Relaxed structures: I4/mmm NbGa3(101) on R-3m B(11-20)

4 cells of NbGa3(101) on 2 of B(11-20), with [1-1-1] along [1-10-1]; the film is strained by +0.0% and −1.3% in the plane and +0.5% along its normal. The learned potential PET-MAD placed the film on the substrate, for up to three pairs of terminations. DFT then relaxed up to 6 Å on each side of the interface, with the rest of the substrate held and the rest of the film rigid, and the same atoms of each slab alone.

The interface (168 B, 48 Ga and 16 Nb atoms), relaxed in r2SCAN+rVV10:
232
Lattice="5.0373 0 0 0.5575 14.0382 0 0 0 44.8" pbc="T T F"
B 0.835 3.04 6.931
B 4.486 3.967 6.924
B 1.114 10.059 6.931
B 4.765 10.986 6.924
B 4.484 2.414 7.45
B 4.763 9.433 7.45
B 0.832 4.593 7.453
B 1.11 11.612 7.453
B 1.855 3.441 8.245
B 3.467 3.571 8.243
B 2.133 10.46 8.245
B 3.746 10.59 8.243
B 0.917 1.841 8.281
B 4.403 5.17 8.277
B 1.196 8.861 8.281
B 4.682 12.19 8.277
B 1.769 0.564 9.122
B 4.357 2.305 9.124
B 0.964 4.705 9.128
B 3.55 6.45 9.125
B 2.048 7.583 9.122
B 4.636 9.324 9.124
B 1.242 11.724 9.128
B 3.829 13.469 9.125
B 3.358 1.127 9.739
B 0.875 2.989 9.675
B 4.447 4.022 9.668
B 1.964 5.889 9.737
B 3.636 8.146 9.739
B 1.154 10.008 9.675
B 4.725 11.041 9.668
B 2.243 12.908 9.737
B 0.84 0.085 10.626
B 1.862 1.534 10.625
B 3.457 5.478 10.627
B 4.479 6.931 10.629
B 1.119 7.104 10.626
B 2.14 8.554 10.625
B 3.736 12.497 10.627
B 4.758 13.95 10.629
B 3.372 1.17 11.497
B 1.945 5.848 11.494
B 3.651 8.189 11.497
B 2.224 12.867 11.494
B 0.859 2.991 11.622
B 4.457 4.028 11.622
B 1.138 10.01 11.622
B 4.736 11.047 11.622
B 1.799 0.519 12.06
B 3.517 6.5 12.06
B 2.078 7.538 12.06
B 3.796 13.519 12.06
B 4.334 2.331 12.194
B 0.982 4.688 12.194
B 4.613 9.35 12.194
B 1.261 11.707 12.194
B 0.823 1.96 13.065
B 1.828 3.44 13.065
B 3.488 3.58 13.065
B 4.494 5.06 13.065
B 1.101 8.979 13.065
B 2.107 10.459 13.065
B 3.766 10.599 13.065
B 4.772 12.079 13.065
B 4.334 2.331 13.936
B 0.982 4.688 13.936
B 4.613 9.35 13.936
B 1.261 11.707 13.936
B 1.799 0.519 14.07
B 3.517 6.5 14.07
B 2.078 7.538 14.07
B 3.796 13.519 14.07
B 0.859 2.991 14.508
B 4.457 4.028 14.508
B 1.138 10.01 14.508
B 4.736 11.047 14.508
B 3.361 1.179 14.642
B 1.955 5.84 14.642
B 3.64 8.198 14.642
B 2.234 12.86 14.642
B 0.83 0.07 15.513
B 1.836 1.55 15.513
B 3.481 5.469 15.513
B 4.487 6.949 15.513
B 1.108 7.089 15.513
B 2.114 8.569 15.513
B 3.759 12.488 15.513
B 4.765 13.968 15.513
B 3.361 1.179 16.384
B 1.955 5.84 16.384
B 3.64 8.198 16.384
B 2.234 12.86 16.384
B 0.859 2.991 16.518
B 4.457 4.028 16.518
B 1.138 10.01 16.518
B 4.736 11.047 16.518
B 1.799 0.519 16.956
B 3.517 6.5 16.956
B 2.078 7.538 16.956
B 3.796 13.519 16.956
B 4.334 2.331 17.09
B 0.982 4.688 17.09
B 4.613 9.35 17.09
B 1.261 11.707 17.09
B 0.823 1.96 17.961
B 1.828 3.44 17.961
B 3.488 3.58 17.961
B 4.494 5.06 17.961
B 1.101 8.979 17.961
B 2.107 10.459 17.961
B 3.766 10.599 17.961
B 4.772 12.079 17.961
B 4.334 2.331 18.832
B 0.982 4.688 18.832
B 4.613 9.35 18.832
B 1.261 11.707 18.832
B 1.799 0.519 18.966
B 3.517 6.5 18.966
B 2.078 7.538 18.966
B 3.796 13.519 18.966
B 0.863 2.993 19.404
B 4.45 4.024 19.409
B 1.142 10.012 19.408
B 4.739 11.041 19.408
B 3.363 1.173 19.514
B 1.948 5.847 19.542
B 2.229 12.866 19.525
B 3.649 8.199 19.575
B 0.832 0.076 20.386
B 1.851 1.553 20.382
B 3.465 5.473 20.409
B 4.485 6.938 20.431
B 1.111 7.09 20.423
B 2.128 8.56 20.433
B 3.742 12.486 20.398
B 4.764 13.973 20.381
B 3.364 1.166 21.249
B 1.943 5.844 21.301
B 2.225 12.892 21.265
B 0.858 2.987 21.391
B 4.45 3.979 21.386
B 3.656 8.159 21.359
B 1.146 10.04 21.403
B 4.747 11.026 21.397
B 3.796 13.513 21.822
B 1.767 0.575 21.86
B 3.549 6.416 21.923
B 2.055 7.572 21.92
B 4.349 2.278 21.969
B 0.956 4.677 21.991
B 1.265 11.75 21.98
B 4.652 9.328 22.071
B 4.74 12.144 22.742
B 0.895 1.853 22.753
B 1.843 3.423 22.838
B 3.487 3.507 22.811
B 4.391 5.062 22.801
B 1.195 8.98 22.829
B 2.111 10.521 22.84
B 3.764 10.606 22.864
B 4.437 2.213 23.703
B 0.878 4.649 23.731
B 1.179 11.849 23.726
B 4.767 9.458 23.845
Ga 3.632 13.721 23.967
B 0.953 2.93 24.249
Ga 1.718 6.55 24.213
B 4.414 3.84 24.269
B 4.565 11.261 24.268
B 1.188 10.287 24.362
Ga 3.771 7.796 24.943
Ga 0.749 0.546 25.047
Nb 3.328 1.619 25.804
Nb 2.515 12.127 25.838
Nb 4.865 5.312 25.924
Nb 1.114 8.654 25.92
Ga 4.978 13.019 26.517
Ga 0.91 2.706 26.625
Ga 2.329 6.132 26.74
Ga 3.637 9.768 26.659
Ga 3.343 3.746 27.439
Ga 0.977 10.768 27.492
Ga 1.955 0.164 27.559
Ga 4.653 7.313 27.604
Ga 4.527 1.161 28.338
Ga 0.908 4.71 28.442
Ga 2.292 8.234 28.465
Ga 3.667 11.72 28.471
Nb 2.049 2.22 29.31
Nb 1.201 12.735 29.35
Nb 3.466 5.706 29.367
Nb 4.85 9.241 29.386
Ga 4.572 3.204 30.127
Ga 0.944 6.731 30.175
Ga 2.325 10.252 30.168
Ga 3.735 13.774 30.152
Ga 0.662 0.734 31.062
Ga 2.061 4.244 31.062
Ga 3.46 7.753 31.062
Ga 4.858 11.263 31.062
Ga 3.186 1.755 31.935
Ga 4.585 5.265 31.935
Ga 0.946 8.774 31.935
Ga 2.345 12.284 31.935
Nb 0.673 2.769 32.805
Nb 2.072 6.278 32.805
Nb 3.47 9.788 32.805
Nb 4.869 13.297 32.805
Ga 1.798 0.277 33.673
Ga 3.197 3.786 33.673
Ga 4.596 7.296 33.673
Ga 0.957 10.805 33.673
Ga 4.306 1.297 34.571
Ga 0.668 4.807 34.571
Ga 2.066 8.317 34.571
Ga 3.465 11.826 34.571
Ga 1.784 2.323 35.367
Ga 3.183 5.832 35.367
Ga 4.581 9.342 35.367
Ga 0.943 12.851 35.367
Nb 4.318 3.331 36.298
Nb 0.679 6.84 36.298
Nb 2.078 10.35 36.298
Nb 3.476 13.859 36.298
Ga 0.266 0.894 37.256
Ga 1.665 4.404 37.256
Ga 3.064 7.913 37.256
Ga 4.462 11.423 37.256
Ga 2.485 2.038 37.912
Ga 3.883 5.548 37.912
Ga 5.282 9.058 37.912
Ga 1.643 12.567 37.912

The strained slab of I4/mmm NbGa3(101) alone (48 Ga and 16 Nb atoms), relaxed in r2SCAN+rVV10:
64
Lattice="5.0373 0 0 0.5575 14.0382 0 0 0 26.88" pbc="T T F"
Ga 0.389 0.772 7.003
Ga 1.788 4.282 7.003
Ga 3.187 7.791 7.003
Ga 4.585 11.301 7.003
Nb 2.819 1.836 7.91
Nb 4.217 5.345 7.91
Nb 0.579 8.855 7.91
Nb 1.977 12.364 7.91
Ga 0.262 2.865 8.509
Ga 1.661 6.374 8.509
Ga 3.059 9.884 8.509
Ga 4.458 13.393 8.509
Ga 1.371 0.381 9.538
Ga 2.769 3.89 9.538
Ga 4.168 7.4 9.538
Ga 0.529 10.909 9.538
Ga 4.02 1.344 10.404
Ga 0.382 4.853 10.404
Ga 1.78 8.363 10.404
Ga 3.179 11.872 10.404
Nb 1.536 2.352 11.346
Nb 2.935 5.861 11.346
Nb 4.334 9.371 11.346
Nb 0.695 12.88 11.346
Ga 4.061 3.368 12.137
Ga 0.423 6.877 12.137
Ga 1.821 10.387 12.137
Ga 3.22 13.896 12.137
Ga 0.141 0.874 13.054
Ga 1.54 4.384 13.054
Ga 2.939 7.894 13.054
Ga 4.338 11.403 13.054
Ga 2.666 1.896 13.927
Ga 4.064 5.405 13.927
Ga 0.426 8.915 13.927
Ga 1.824 12.425 13.927
Nb 0.152 2.909 14.797
Nb 1.551 6.418 14.797
Nb 2.95 9.928 14.797
Nb 4.348 13.438 14.797
Ga 1.278 0.417 15.665
Ga 2.676 3.927 15.665
Ga 4.075 7.436 15.665
Ga 0.436 10.946 15.665
Ga 3.785 1.438 16.563
Ga 5.184 4.947 16.563
Ga 1.546 8.457 16.563
Ga 2.944 11.967 16.563
Ga 1.263 2.463 17.359
Ga 2.662 5.973 17.359
Ga 4.061 9.482 17.359
Ga 5.459 12.992 17.359
Nb 3.797 3.471 18.29
Nb 5.196 6.981 18.29
Nb 1.557 10.49 18.29
Nb 2.956 14 18.29
Ga 4.783 1.035 19.248
Ga 1.144 4.544 19.248
Ga 2.543 8.054 19.248
Ga 3.941 11.563 19.248
Ga 1.964 2.179 19.904
Ga 3.362 5.688 19.904
Ga 4.761 9.198 19.904
Ga 1.123 12.707 19.904

The interface (168 B, 48 Ga and 16 Nb atoms), relaxed in r2SCAN+rVV10:
232
Lattice="5.0373 0 0 0.5575 14.0382 0 0 0 44.8" pbc="T T F"
B 0.835 3.04 6.88
B 4.486 3.967 6.874
B 1.114 10.059 6.88
B 4.765 10.986 6.874
B 4.484 2.414 7.399
B 0.832 4.593 7.402
B 4.763 9.433 7.399
B 1.11 11.612 7.402
B 0.917 1.841 8.23
B 1.855 3.441 8.195
B 3.467 3.571 8.193
B 4.403 5.17 8.226
B 1.196 8.861 8.23
B 2.133 10.46 8.195
B 3.746 10.59 8.193
B 4.682 12.19 8.226
B 1.769 0.564 9.072
B 4.357 2.305 9.073
B 0.964 4.705 9.077
B 3.55 6.45 9.074
B 2.048 7.583 9.072
B 4.636 9.324 9.073
B 1.242 11.724 9.077
B 3.829 13.469 9.074
B 0.875 2.989 9.624
B 4.447 4.022 9.617
B 1.154 10.008 9.624
B 4.725 11.041 9.617
B 3.358 1.127 9.689
B 1.964 5.889 9.687
B 3.636 8.146 9.689
B 2.243 12.908 9.687
B 0.84 0.085 10.575
B 1.862 1.534 10.575
B 3.457 5.478 10.577
B 4.479 6.931 10.578
B 1.119 7.104 10.575
B 2.14 8.554 10.575
B 3.736 12.497 10.577
B 4.758 13.95 10.578
B 3.372 1.17 11.447
B 1.945 5.848 11.443
B 3.651 8.189 11.447
B 2.224 12.867 11.443
B 0.859 2.991 11.571
B 4.457 4.028 11.571
B 1.138 10.01 11.571
B 4.736 11.047 11.571
B 1.799 0.519 12.01
B 3.517 6.5 12.01
B 2.078 7.538 12.01
B 3.796 13.519 12.01
B 4.334 2.331 12.143
B 0.982 4.688 12.143
B 4.613 9.35 12.143
B 1.261 11.707 12.143
B 0.823 1.96 13.015
B 1.828 3.44 13.015
B 3.488 3.58 13.015
B 4.494 5.06 13.015
B 1.101 8.979 13.015
B 2.107 10.459 13.015
B 3.766 10.599 13.015
B 4.772 12.079 13.015
B 4.334 2.331 13.886
B 0.982 4.688 13.886
B 4.613 9.35 13.886
B 1.261 11.707 13.886
B 1.799 0.519 14.019
B 3.517 6.5 14.019
B 2.078 7.538 14.019
B 3.796 13.519 14.019
B 0.859 2.991 14.458
B 4.457 4.028 14.458
B 1.138 10.01 14.458
B 4.736 11.047 14.458
B 3.361 1.179 14.591
B 1.955 5.84 14.591
B 3.64 8.198 14.591
B 2.234 12.86 14.591
B 0.83 0.07 15.463
B 1.836 1.55 15.463
B 3.481 5.469 15.463
B 4.487 6.949 15.463
B 1.108 7.089 15.463
B 2.114 8.569 15.463
B 3.759 12.488 15.463
B 4.765 13.968 15.463
B 3.361 1.179 16.334
B 1.955 5.84 16.334
B 3.64 8.198 16.334
B 2.234 12.86 16.334
B 0.859 2.991 16.468
B 4.457 4.028 16.468
B 1.138 10.01 16.468
B 4.736 11.047 16.468
B 1.799 0.519 16.906
B 3.517 6.5 16.906
B 2.078 7.538 16.906
B 3.796 13.519 16.906
B 4.334 2.331 17.04
B 0.982 4.688 17.04
B 4.613 9.35 17.04
B 1.261 11.707 17.04
B 0.823 1.96 17.911
B 1.828 3.44 17.911
B 3.488 3.58 17.911
B 4.494 5.06 17.911
B 1.101 8.979 17.911
B 2.107 10.459 17.911
B 3.766 10.599 17.911
B 4.772 12.079 17.911
B 4.334 2.331 18.782
B 0.982 4.688 18.782
B 4.613 9.35 18.782
B 1.261 11.707 18.782
B 1.799 0.519 18.916
B 3.517 6.5 18.916
B 2.078 7.538 18.916
B 3.796 13.519 18.916
B 0.868 2.992 19.349
B 4.453 4.026 19.35
B 1.138 10.01 19.355
B 4.733 11.043 19.358
B 3.369 1.17 19.486
B 1.953 5.849 19.466
B 3.644 8.195 19.503
B 2.224 12.865 19.499
B 3.473 5.468 20.336
B 0.832 0.083 20.364
B 1.856 1.541 20.352
B 4.484 6.933 20.356
B 1.11 7.082 20.355
B 2.122 8.555 20.377
B 3.734 12.505 20.361
B 4.763 13.964 20.363
B 3.377 1.169 21.243
B 1.964 5.836 21.204
B 0.892 3.007 21.317
B 4.477 4.008 21.32
B 3.639 8.147 21.262
B 4.714 11.027 21.348
B 2.221 12.897 21.264
B 1.11 10.001 21.381
B 3.561 6.423 21.841
B 2.07 7.521 21.843
B 3.796 13.496 21.845
B 1.778 0.59 21.862
B 4.384 2.341 21.885
B 0.992 4.675 21.864
B 4.612 9.308 21.939
B 1.234 11.743 21.967
B 0.928 1.917 22.726
B 4.449 5.124 22.71
B 4.685 12.139 22.732
B 1.869 3.479 22.768
B 3.524 3.576 22.776
B 1.101 8.929 22.808
B 2.072 10.469 22.835
B 3.737 10.549 22.765
B 4.482 2.351 23.6
B 0.931 4.728 23.57
B 4.629 9.315 23.691
B 1.128 11.756 23.73
Ga 1.436 6.671 24.041
B 0.925 3.085 24.235
B 4.479 4.053 24.213
B 4.625 11.028 24.195
B 1.137 10.091 24.282
Ga 3.734 0.74 24.478
Ga 3.156 12.454 24.672
Ga 3.303 8.208 24.979
Ga 3.952 5.742 25.726
Ga 2.243 2.405 25.845
Ga 1.159 13.068 25.804
Ga 5.351 9.427 26.11
Nb 4.812 3.392 26.648
Nb 2.727 10.487 26.646
Nb 1.408 6.976 26.735
Nb 3.873 13.947 26.846
Ga 2.346 4.473 27.431
Ga 0.858 0.965 27.529
Ga 3.87 7.886 27.578
Ga 5.156 11.51 27.562
Ga 3.428 1.992 28.412
Ga 4.933 5.422 28.353
Ga 2.561 12.454 28.441
Ga 1.425 8.933 28.485
Ga 0.996 2.972 29.305
Ga 2.426 6.409 29.301
Ga 3.855 9.967 29.3
Ga 5.171 13.504 29.328
Nb 2.127 0.458 30.194
Nb 3.543 3.971 30.181
Nb 4.962 7.463 30.169
Nb 1.298 10.975 30.194
Ga 4.681 1.464 31.051
Ga 1.042 4.973 31.051
Ga 2.441 8.483 31.051
Ga 3.84 11.993 31.051
Ga 2.165 2.478 31.923
Ga 3.564 5.987 31.923
Ga 4.963 9.497 31.923
Ga 1.324 13.006 31.923
Ga 4.689 3.499 32.795
Ga 1.051 7.009 32.795
Ga 2.45 10.518 32.795
Ga 3.848 14.028 32.795
Nb 0.776 1.003 33.621
Nb 2.174 4.512 33.621
Nb 3.573 8.022 33.621
Nb 4.972 11.532 33.621
Ga 3.321 2.01 34.554
Ga 4.72 5.52 34.554
Ga 1.081 9.029 34.554
Ga 2.48 12.539 34.554
Ga 0.893 2.993 35.396
Ga 2.292 6.502 35.396
Ga 3.691 10.012 35.396
Ga 5.09 13.521 35.396
Ga 2.007 0.505 36.452
Ga 3.405 4.014 36.452
Ga 4.804 7.524 36.452
Ga 1.165 11.033 36.452
Nb 4.491 1.538 37.056
Nb 0.852 5.047 37.056
Nb 2.251 8.557 37.056
Nb 3.65 12.066 37.056
Ga 1.862 2.598 38
Ga 3.26 6.108 38
Ga 4.659 9.617 38
Ga 1.02 13.127 38

The strained slab of I4/mmm NbGa3(101) alone (48 Ga and 16 Nb atoms), relaxed in r2SCAN+rVV10:
64
Lattice="5.0373 0 0 0.5575 14.0382 0 0 0 26.88" pbc="T T F"
Ga 0.225 1.193 6.948
Ga 1.621 4.705 6.945
Ga 3.021 8.213 6.946
Ga 4.417 11.724 6.944
Ga 2.386 2.359 7.653
Ga 3.785 5.867 7.652
Ga 5.184 9.378 7.653
Ga 1.545 12.886 7.652
Nb 4.739 3.453 8.609
Nb 1.099 6.963 8.61
Nb 2.498 10.472 8.61
Nb 3.897 13.982 8.61
Ga 0.835 0.956 9.501
Ga 2.234 4.466 9.5
Ga 3.632 7.976 9.501
Ga 5.031 11.486 9.499
Ga 3.363 1.971 10.333
Ga 4.762 5.48 10.333
Ga 1.123 8.99 10.333
Ga 2.522 12.499 10.333
Ga 0.856 2.984 11.206
Ga 2.255 6.494 11.206
Ga 3.654 10.003 11.206
Ga 5.052 13.513 11.206
Nb 1.982 0.491 12.082
Nb 3.381 4.001 12.082
Nb 4.78 7.51 12.082
Nb 1.141 11.02 12.082
Ga 4.518 1.505 12.955
Ga 0.88 5.015 12.955
Ga 2.278 8.524 12.955
Ga 3.677 12.034 12.955
Ga 2.003 2.519 13.827
Ga 3.401 6.028 13.827
Ga 4.8 9.538 13.827
Ga 1.161 13.047 13.827
Ga 3.128 0.031 14.699
Ga 4.527 3.54 14.699
Ga 0.888 7.05 14.699
Ga 2.287 10.559 14.699
Nb 0.613 1.044 15.525
Nb 2.012 4.554 15.525
Nb 3.41 8.063 15.525
Nb 4.809 11.573 15.525
Ga 3.159 2.051 16.459
Ga 4.557 5.561 16.459
Ga 0.919 9.07 16.459
Ga 2.317 12.58 16.459
Ga 0.731 3.034 17.3
Ga 2.13 6.543 17.3
Ga 3.528 10.053 17.3
Ga 4.927 13.562 17.3
Ga 1.844 0.546 18.356
Ga 3.243 4.056 18.356
Ga 4.641 7.565 18.356
Ga 1.003 11.075 18.356
Nb 4.328 1.579 18.96
Nb 0.69 5.088 18.96
Nb 2.088 8.598 18.96
Nb 3.487 12.108 18.96
Ga 1.699 2.639 19.904
Ga 3.098 6.149 19.904
Ga 4.496 9.658 19.904
Ga 0.858 13.168 19.904
